Relaxed structures: R-3m Y2C(0001) on R-3m Sb2Te3(0001)

4 cells of Y2C(0001) on 3 of Sb2Te3(0001), with [11-20] along [10-10]; the film is strained by +2.7% and +2.7% in the plane and −1.7% along its normal. The learned potential PET-MAD placed the film on the substrate, for up to three pairs of terminations. DFT then relaxed up to 6 Å on each side of the interface, with the rest of the substrate held and the rest of the film rigid, and the same atoms of each slab alone.

The interface (8 C, 18 Sb, 27 Te and 16 Y atoms), relaxed in r2SCAN+rVV10:
69
Lattice="0 7.4168 0 -6.4231 -3.7084 0 0 0 53.76" pbc="T T F"
Te -4.277 0 7.162
Te -6.418 3.709 7.162
Te -2.136 3.709 7.162
Sb -4.278 -2.469 8.853
Sb -6.419 1.239 8.853
Sb -2.137 1.239 8.853
Te -6.421 -1.234 10.825
Te -2.139 -1.234 10.825
Te -4.28 2.474 10.825
Sb -4.282 0 12.793
Sb 0 0 12.793
Sb -2.141 3.708 12.793
Te -4.282 -2.472 14.494
Te -2.141 1.236 14.494
Te 0 4.944 14.494
Te -2.141 -1.236 17.523
Te -4.282 2.472 17.523
Te 0 2.472 17.523
Sb -4.282 0 19.224
Sb 0 0 19.224
Sb -2.141 3.708 19.224
Te -4.282 -2.472 21.198
Te -2.141 1.236 21.198
Te 0 4.944 21.198
Sb -2.141 -1.236 23.172
Sb -4.282 2.472 23.172
Sb 0 2.472 23.172
Te -4.282 0 24.873
Te 0 0 24.873
Te -2.141 3.708 24.873
Te -4.282 -2.472 27.902
Te -2.141 1.236 27.902
Te 0 4.944 27.902
Sb -2.141 -1.236 29.603
Sb -4.282 2.472 29.603
Sb 0 2.472 29.603
Te -6.405 -3.676 31.652
Te -4.313 -0.012 31.659
Te -2.124 3.685 31.664
Sb -2.157 1.218 33.469
Sb -6.42 1.253 33.47
Sb -4.273 4.924 33.497
Te -0.015 2.472 35.079
Te -4.286 2.439 35.649
Te -2.143 6.148 35.646
Y -3.188 0.572 37.983
Y -6.414 2.419 37.982
Y -3.195 4.286 37.984
Y -6.401 -1.285 38.095
C -1.049 0.569 39.248
C -1.053 4.277 39.25
C -4.26 -1.281 39.251
C -4.263 2.425 39.342
Y -5.322 0.587 40.649
Y -2.139 2.426 40.648
Y -5.325 4.261 40.649
Y -2.122 6.133 40.633
Y -4.247 -1.264 43.943
Y -1.035 0.591 43.943
Y -4.247 2.445 43.943
Y -1.035 4.299 43.943
C -5.322 0.59 45.32
C -2.111 2.444 45.32
C -5.322 4.298 45.32
C -2.111 6.152 45.32
Y -6.391 -1.266 46.562
Y -3.179 0.588 46.562
Y -6.391 2.442 46.562
Y -3.179 4.297 46.562

The strained slab of R-3m Y2C(0001) alone (8 C and 16 Y atoms), relaxed in r2SCAN+rVV10:
24
Lattice="0 7.4168 0 -6.4231 -3.7084 0 0 0 21.6" pbc="T T F"
Y -6.394 -1.311 6.588
Y -3.182 0.543 6.588
Y -6.394 2.397 6.588
Y -3.182 4.252 6.588
C -4.25 -1.307 7.739
C -1.039 0.547 7.739
C -4.25 2.401 7.739
C -1.039 4.256 7.739
Y -5.32 0.546 9.205
Y -2.109 2.4 9.205
Y -5.32 4.255 9.205
Y -2.108 6.109 9.205
Y -4.24 -1.304 12.478
Y -1.028 0.55 12.478
Y -4.24 2.404 12.478
Y -1.028 4.258 12.478
C -5.316 0.549 13.855
C -2.104 2.403 13.855
C -5.316 4.257 13.855
C -2.104 6.112 13.855
Y -6.384 -1.307 15.097
Y -3.173 0.547 15.097
Y -6.384 2.401 15.097
Y -3.173 4.256 15.097
